Relaxed structures from a DFT study of the reaction C2H4(g) → C2H4* (addition to dangling bonds; one C atom bonds to each site) at two neighbouring atoms of a step's edge (bare C and bare C) on otherwise H-covered 4H-SiC(0001) with bilayer steps

They can include metastable forms and reference structures, such as a clean host or a free molecule. Learned potentials proposed many of the starting structures, and made any amorphous part.

A slab (C82H66Si80, net moment 2 μB), relaxed in r2SCAN+rVV10 with the first 96 atoms held:
228
Lattice="12.2996 0 0 0 21.3035 0 0 0 22.5" pbc="T T F"
H 0 1.775 6
H 3.075 1.775 6
H 6.15 1.775 6
H 9.225 1.775 6
H 1.537 4.438 6
H 4.612 4.438 6
H 7.687 4.438 6
H 10.762 4.438 6
H 0 7.101 6
H 3.075 7.101 6
H 6.15 7.101 6
H 9.225 7.101 6
H 1.537 9.764 6
H 4.612 9.764 6
H 7.687 9.764 6
H 10.762 9.764 6
H 0 12.427 6
H 3.075 12.427 6
H 6.15 12.427 6
H 9.225 12.427 6
H 1.537 15.09 6
H 4.612 15.09 6
H 7.687 15.09 6
H 10.762 15.09 6
H 0 17.753 6
H 3.075 17.753 6
H 6.15 17.753 6
H 9.225 17.753 6
H 1.537 20.416 6
H 4.612 20.416 6
H 7.687 20.416 6
H 10.762 20.416 6
C 0 1.775 7.08
C 3.075 1.775 7.08
C 6.15 1.775 7.08
C 9.225 1.775 7.08
C 1.537 4.438 7.08
C 4.612 4.438 7.08
C 7.687 4.438 7.08
C 10.762 4.438 7.08
C 0 7.101 7.08
C 3.075 7.101 7.08
C 6.15 7.101 7.08
C 9.225 7.101 7.08
C 1.537 9.764 7.08
C 4.612 9.764 7.08
C 7.687 9.764 7.08
C 10.762 9.764 7.08
C 0 12.427 7.08
C 3.075 12.427 7.08
C 6.15 12.427 7.08
C 9.225 12.427 7.08
C 1.537 15.09 7.08
C 4.612 15.09 7.08
C 7.687 15.09 7.08
C 10.762 15.09 7.08
C 0 17.753 7.08
C 3.075 17.753 7.08
C 6.15 17.753 7.08
C 9.225 17.753 7.08
C 1.537 20.416 7.08
C 4.612 20.416 7.08
C 7.687 20.416 7.08
C 10.762 20.416 7.08
Si 0 0 7.707
Si 3.075 0 7.707
Si 6.15 0 7.707
Si 9.225 0 7.707
Si 1.537 2.663 7.707
Si 4.612 2.663 7.707
Si 7.687 2.663 7.707
Si 10.762 2.663 7.707
Si 0 5.326 7.707
Si 3.075 5.326 7.707
Si 6.15 5.326 7.707
Si 9.225 5.326 7.707
Si 1.537 7.989 7.707
Si 4.612 7.989 7.707
Si 7.687 7.989 7.707
Si 10.762 7.989 7.707
Si 0 10.652 7.707
Si 3.075 10.652 7.707
Si 6.15 10.652 7.707
Si 9.225 10.652 7.707
Si 1.537 13.315 7.707
Si 4.612 13.315 7.707
Si 7.687 13.315 7.707
Si 10.762 13.315 7.707
Si 0 15.978 7.707
Si 3.075 15.978 7.707
Si 6.15 15.978 7.707
Si 9.225 15.978 7.707
Si 1.537 18.641 7.707
Si 4.612 18.641 7.707
Si 7.687 18.641 7.707
Si 10.762 18.641 7.707
C 0 0.006 9.546
C 3.075 0.006 9.546
C 6.15 0.007 9.546
C 9.225 0.006 9.546
C 1.537 2.65 9.579
C 10.762 2.65 9.579
C 4.612 2.65 9.579
C 7.687 2.65 9.579
C 0 5.298 9.602
C 3.074 5.298 9.603
C 6.15 5.298 9.602
C 9.225 5.298 9.603
C 1.537 7.969 9.604
C 4.612 7.963 9.6
C 7.687 7.963 9.599
C 10.762 7.969 9.604
C 0 10.645 9.609
C 3.074 10.646 9.607
C 6.15 10.647 9.605
C 9.226 10.646 9.607
C 1.539 13.32 9.597
C 4.613 13.321 9.595
C 7.687 13.321 9.595
C 10.761 13.32 9.597
C 0 15.994 9.6
C 3.075 15.995 9.6
C 6.15 15.994 9.6
C 9.225 15.995 9.6
C 1.538 18.677 9.649
C 4.613 18.677 9.649
C 7.687 18.677 9.649
C 10.762 18.677 9.649
Si 0 1.756 10.172
Si 3.075 1.757 10.172
Si 6.15 1.757 10.172
Si 9.225 1.757 10.172
Si 1.537 4.401 10.231
Si 4.612 4.401 10.231
Si 7.687 4.402 10.231
Si 10.762 4.401 10.231
Si 0 7.067 10.235
Si 3.074 7.068 10.238
Si 6.15 7.067 10.24
Si 9.226 7.068 10.238
Si 1.538 9.746 10.245
Si 10.762 9.746 10.245
Si 4.614 9.754 10.235
Si 7.686 9.753 10.234
Si 0 12.43 10.207
Si 3.077 12.428 10.21
Si 6.15 12.429 10.211
Si 9.223 12.428 10.21
Si 1.538 15.1 10.214
Si 4.613 15.099 10.214
Si 7.687 15.099 10.214
Si 10.762 15.1 10.214
Si 0 17.771 10.244
Si 3.075 17.771 10.244
Si 6.15 17.771 10.245
Si 9.225 17.772 10.245
Si 1.538 20.496 10.257
Si 4.613 20.497 10.257
Si 7.687 20.497 10.257
Si 10.762 20.496 10.257
H 6.15 12.449 11.698
H 0 12.463 11.699
H 3.082 12.451 11.702
H 9.219 12.45 11.702
H 1.538 15.093 11.705
H 4.613 15.09 11.705
H 7.687 15.091 11.705
H 10.762 15.093 11.705
H 0 17.735 11.736
H 3.075 17.735 11.736
H 6.15 17.735 11.736
H 9.225 17.736 11.736
C 0 1.586 12.048
C 3.075 1.587 12.048
C 6.15 1.589 12.048
C 9.225 1.587 12.048
C 1.536 4.292 12.118
C 4.611 4.294 12.119
C 7.689 4.294 12.119
C 10.763 4.292 12.118
C 0 6.993 12.123
C 3.068 6.989 12.129
C 6.15 6.983 12.127
C 9.232 6.99 12.129
C 4.609 9.505 12.065
C 7.691 9.505 12.065
C 1.532 9.644 12.121
C 10.767 9.644 12.121
Si 1.538 0.518 12.346
Si 4.613 0.52 12.347
Si 7.687 0.52 12.347
Si 10.762 0.518 12.346
H 1.526 10.659 12.542
H 10.773 10.659 12.541
Si 0 3.36 12.72
Si 3.074 3.362 12.72
Si 6.15 3.365 12.72
Si 9.226 3.363 12.72
Si 1.532 6.082 12.739
Si 4.609 6.086 12.741
Si 7.691 6.086 12.741
Si 10.768 6.082 12.739
Si 0 8.77 12.751
Si 3.063 8.781 12.762
Si 6.15 8.789 12.778
Si 9.236 8.781 12.761
H 1.538 21.2 13.697
H 4.613 21.203 13.698
H 7.687 21.204 13.699
H 10.762 21.201 13.698
H 4.956 12.502 13.869
H 7.419 12.457 13.851
H 0 3.348 14.21
H 3.074 3.35 14.21
H 6.15 3.352 14.211
H 9.226 3.351 14.21
H 1.528 6.089 14.23
H 4.608 6.092 14.232
H 7.692 6.092 14.232
H 10.772 6.089 14.23
H 0 8.771 14.242
H 6.15 8.746 14.263
H 3.078 8.791 14.252
H 9.221 8.791 14.252
C 5.516 11.808 14.485
C 6.843 11.784 14.475
H 4.941 11.135 15.11
H 7.403 11.09 15.093
